Relaxed structures from a DFT study of the Σ57 (871)[-111] symmetric tilt grain boundary in fcc Cu

They can include metastable forms and reference structures, such as a clean host or a free molecule. Learned potentials proposed many of the starting structures, and made any amorphous part.

The cleaved cell (Cu152), relaxed in r2SCAN under constraints:
152
Lattice="6.1932 0 0 0 11.0209 0 0 0 38.793" pbc="T T F"
Cu 5.035 4.713 6.869
Cu 0.922 3.308 7.038
Cu 3.052 1.928 7.145
Cu 5.184 0.494 7.251
Cu 1.085 10.075 7.367
Cu 3.14 8.602 7.491
Cu 5.146 7.08 7.632
Cu 0.937 5.614 7.842
Cu 2.964 4.168 8.122
Cu 5.077 2.719 8.263
Cu 1.02 1.298 8.377
Cu 3.135 10.887 8.449
Cu 5.218 9.42 8.534
Cu 1.066 7.967 8.663
Cu 3.07 6.504 8.833
Cu 5.054 5.036 9.221
Cu 0.932 3.585 9.512
Cu 3.035 2.139 9.628
Cu 5.158 0.695 9.717
Cu 1.08 10.288 9.81
Cu 3.176 8.846 9.904
Cu 5.237 7.387 10.045
Cu 1.079 5.933 10.277
Cu 3.011 4.417 10.695
Cu 5.073 2.956 10.818
Cu 0.987 1.538 10.943
Cu 3.111 0.103 11.024
Cu 5.235 9.681 11.098
Cu 1.145 8.252 11.197
Cu 3.205 6.785 11.318
Cu 5.162 5.279 11.611
Cu 0.937 3.796 12.077
Cu 3.036 2.366 12.182
Cu 5.162 0.921 12.264
Cu 1.095 10.52 12.343
Cu 3.213 9.082 12.407
Cu 5.304 7.619 12.482
Cu 1.16 6.162 12.653
Cu 2.994 4.596 13.35
Cu 5.076 3.143 13.414
Cu 1.019 1.739 13.534
Cu 3.145 0.312 13.597
Cu 5.269 9.883 13.644
Cu 1.191 8.444 13.699
Cu 3.285 6.994 13.769
Cu 5.286 5.502 13.927
Cu 3.053 2.527 14.821
Cu 0.892 3.911 14.781
Cu 5.193 1.082 14.863
Cu 3.246 9.235 14.934
Cu 1.124 10.668 14.907
Cu 1.294 6.289 15.02
Cu 5.366 7.77 14.962
Cu 3.168 0.409 16.187
Cu 1.039 1.825 16.18
Cu 5.06 3.2 16.165
Cu 2.957 4.65 16.167
Cu 5.414 5.572 16.215
Cu 3.349 7.064 16.202
Cu 1.222 8.518 16.197
Cu 5.288 9.973 16.192
Cu 1.311 6.293 17.396
Cu 5.373 7.783 17.434
Cu 5.197 1.1 17.505
Cu 3.056 2.542 17.536
Cu 3.249 9.248 17.454
Cu 1.127 10.682 17.473
Cu 0.883 3.916 17.562
Cu 5.315 5.529 18.502
Cu 3.301 7.019 18.635
Cu 1.199 8.467 18.693
Cu 5.274 9.909 18.739
Cu 3.151 0.34 18.779
Cu 1.024 1.764 18.836
Cu 5.073 3.165 18.947
Cu 2.986 4.616 18.992
Cu 1.182 6.197 19.763
Cu 5.315 7.656 19.913
Cu 3.219 9.118 19.98
Cu 1.101 10.554 20.038
Cu 5.168 0.956 20.113
Cu 3.039 2.403 20.19
Cu 0.932 3.827 20.29
Cu 5.177 5.323 20.809
Cu 3.216 6.827 21.079
Cu 1.152 8.292 21.194
Cu 5.241 9.722 21.286
Cu 3.117 0.146 21.356
Cu 0.993 1.579 21.436
Cu 5.075 2.995 21.564
Cu 3.01 4.454 21.681
Cu 1.089 5.975 22.136
Cu 5.264 7.434 22.405
Cu 3.184 8.89 22.511
Cu 1.067 10.333 22.595
Cu 5.133 0.732 22.683
Cu 3.014 2.175 22.77
Cu 0.934 3.627 22.879
Cu 5.102 5.061 23.221
Cu 3.116 6.534 23.476
Cu 1.094 8.02 23.663
Cu 5.211 9.481 23.806
Cu 3.106 10.93 23.911
Cu 0.998 1.351 24.014
Cu 5.092 2.764 24.148
Cu 3.006 4.198 24.299
Cu 0.984 5.663 24.578
Cu 5.164 7.13 24.818
Cu 3.128 8.6 24.974
Cu 1.057 10.063 25.11
Cu 5.156 0.486 25.238
Cu 3.056 1.925 25.362
Cu 0.962 3.359 25.501
Cu 5.088 4.793 25.711
Cu 3.058 6.252 25.925
Cu 1.031 7.723 26.118
Cu 5.175 9.183 26.289
Cu 3.102 10.638 26.425
Cu 1.013 1.065 26.559
Cu 5.114 2.501 26.706
Cu 3.031 3.942 26.861
Cu 0.977 5.39 27.065
Cu 5.131 6.843 27.279
Cu 3.089 8.304 27.448
Cu 1.032 9.764 27.608
Cu 5.151 0.191 27.755
Cu 3.065 1.637 27.896
Cu 0.981 3.083 28.045
Cu 5.1 4.53 28.222
Cu 3.055 5.985 28.414
Cu 1.004 7.444 28.592
Cu 5.147 8.888 28.765
Cu 3.085 10.339 28.917
Cu 1.011 0.767 29.066
Cu 5.121 2.214 29.215
Cu 3.042 3.661 29.368
Cu 0.958 5.115 29.548
Cu 5.102 6.553 29.815
Cu 3.06 8.004 29.982
Cu 1.01 9.454 30.15
Cu 5.143 10.917 30.301
Cu 3.068 1.338 30.439
Cu 0.98 2.78 30.582
Cu 5.098 4.256 30.751
Cu 3.044 5.699 30.909
Cu 0.986 7.131 31.047
Cu 5.131 8.608 31.186
Cu 3.076 10.065 31.344
Cu 1.009 0.497 31.501
Cu 5.122 1.96 31.652
Cu 3.045 3.38 31.794
Cu 1.002 4.804 31.924

The cleaved cell (Cu152), relaxed in r2SCAN under constraints:
152
Lattice="6.1932 0 0 0 11.0209 0 0 0 38.793" pbc="T T F"
Cu 5.126 6.493 6.796
Cu 0.964 5.053 6.934
Cu 3.036 3.631 7.093
Cu 5.131 2.184 7.24
Cu 1.029 0.748 7.39
Cu 3.105 10.321 7.534
Cu 5.155 8.836 7.66
Cu 0.998 7.385 7.795
Cu 3.03 5.93 7.967
Cu 5.088 4.462 8.15
Cu 0.986 3.025 8.317
Cu 3.081 1.588 8.456
Cu 5.166 0.131 8.588
Cu 1.038 9.704 8.73
Cu 3.076 8.248 8.873
Cu 5.108 6.807 9.156
Cu 0.97 5.34 9.352
Cu 3.033 3.889 9.544
Cu 5.124 2.45 9.691
Cu 1.026 1.012 9.834
Cu 3.113 10.586 9.965
Cu 5.183 9.146 10.113
Cu 1.041 7.686 10.27
Cu 3.058 6.213 10.47
Cu 5.094 4.753 10.684
Cu 0.974 3.311 10.876
Cu 3.071 1.872 11.018
Cu 5.169 0.433 11.146
Cu 1.065 10.01 11.277
Cu 3.132 8.548 11.411
Cu 5.17 7.085 11.602
Cu 0.991 5.619 11.822
Cu 3.024 4.159 12.075
Cu 5.11 2.724 12.224
Cu 1.018 1.3 12.36
Cu 3.121 10.876 12.472
Cu 5.213 9.424 12.595
Cu 1.084 7.97 12.734
Cu 3.111 6.488 12.917
Cu 5.107 5.013 13.178
Cu 0.958 3.582 13.449
Cu 3.047 2.144 13.578
Cu 5.158 0.703 13.682
Cu 1.077 10.296 13.788
Cu 3.174 8.842 13.893
Cu 5.236 7.364 14.039
Cu 1.079 5.933 14.269
Cu 3.011 4.417 14.688
Cu 5.073 2.956 14.81
Cu 0.987 1.538 14.935
Cu 3.111 0.103 15.016
Cu 5.235 9.681 15.091
Cu 1.145 8.252 15.189
Cu 3.205 6.785 15.31
Cu 5.162 5.279 15.604
Cu 0.937 3.796 16.069
Cu 3.036 2.366 16.175
Cu 5.162 0.921 16.257
Cu 1.095 10.52 16.336
Cu 3.213 9.082 16.399
Cu 5.304 7.619 16.475
Cu 1.16 6.162 16.645
Cu 2.994 4.596 17.342
Cu 5.076 3.143 17.407
Cu 1.019 1.739 17.526
Cu 3.145 0.312 17.59
Cu 5.269 9.883 17.636
Cu 1.191 8.444 17.691
Cu 3.285 6.994 17.761
Cu 5.286 5.502 17.919
Cu 3.053 2.527 18.813
Cu 0.892 3.911 18.773
Cu 5.193 1.082 18.856
Cu 3.246 9.235 18.926
Cu 1.124 10.668 18.899
Cu 1.294 6.289 19.012
Cu 5.366 7.77 18.954
Cu 3.168 0.409 20.18
Cu 1.039 1.825 20.173
Cu 5.06 3.2 20.158
Cu 2.957 4.65 20.159
Cu 5.414 5.572 20.207
Cu 3.349 7.064 20.195
Cu 1.222 8.518 20.189
Cu 5.288 9.973 20.184
Cu 1.311 6.293 21.388
Cu 5.373 7.783 21.427
Cu 3.249 9.248 21.446
Cu 5.197 1.1 21.497
Cu 3.056 2.542 21.528
Cu 1.127 10.682 21.466
Cu 0.883 3.916 21.554
Cu 5.315 5.529 22.495
Cu 3.301 7.019 22.627
Cu 1.199 8.467 22.685
Cu 5.274 9.909 22.731
Cu 3.151 0.34 22.772
Cu 1.024 1.764 22.828
Cu 5.073 3.165 22.94
Cu 2.986 4.616 22.985
Cu 1.182 6.197 23.756
Cu 5.315 7.656 23.906
Cu 3.219 9.118 23.973
Cu 1.101 10.554 24.03
Cu 5.168 0.956 24.105
Cu 3.039 2.403 24.183
Cu 0.932 3.827 24.282
Cu 5.177 5.323 24.801
Cu 3.216 6.827 25.071
Cu 1.152 8.292 25.187
Cu 3.117 0.146 25.349
Cu 5.241 9.722 25.278
Cu 0.993 1.579 25.429
Cu 5.075 2.995 25.557
Cu 3.01 4.454 25.674
Cu 1.089 5.975 26.129
Cu 5.264 7.434 26.397
Cu 3.184 8.89 26.503
Cu 1.067 10.333 26.587
Cu 5.133 0.732 26.676
Cu 3.014 2.175 26.762
Cu 0.934 3.627 26.871
Cu 5.108 5.077 27.205
Cu 3.132 6.552 27.493
Cu 1.091 8.027 27.663
Cu 5.212 9.477 27.803
Cu 3.103 10.926 27.899
Cu 0.992 1.35 27.989
Cu 5.078 2.772 28.109
Cu 2.994 4.22 28.259
Cu 0.978 5.704 28.562
Cu 5.166 7.152 28.895
Cu 3.146 8.613 28.963
Cu 1.06 10.075 29.084
Cu 5.153 0.503 29.2
Cu 3.038 1.933 29.306
Cu 0.934 3.374 29.425
Cu 5.037 4.817 29.646
Cu 3.044 6.28 29.992
Cu 1.021 7.74 30.159
Cu 5.178 9.198 30.321
Cu 3.117 10.666 30.453
Cu 1.013 1.085 30.55
Cu 5.083 2.508 30.667
Cu 2.978 3.972 30.808
Cu 0.923 5.408 30.984
Cu 3.066 8.375 31.342
Cu 1.044 9.837 31.507
Cu 5.166 0.251 31.647
Cu 3.048 1.711 31.772
Cu 0.942 3.121 31.881
Cu 5.062 4.496 31.997
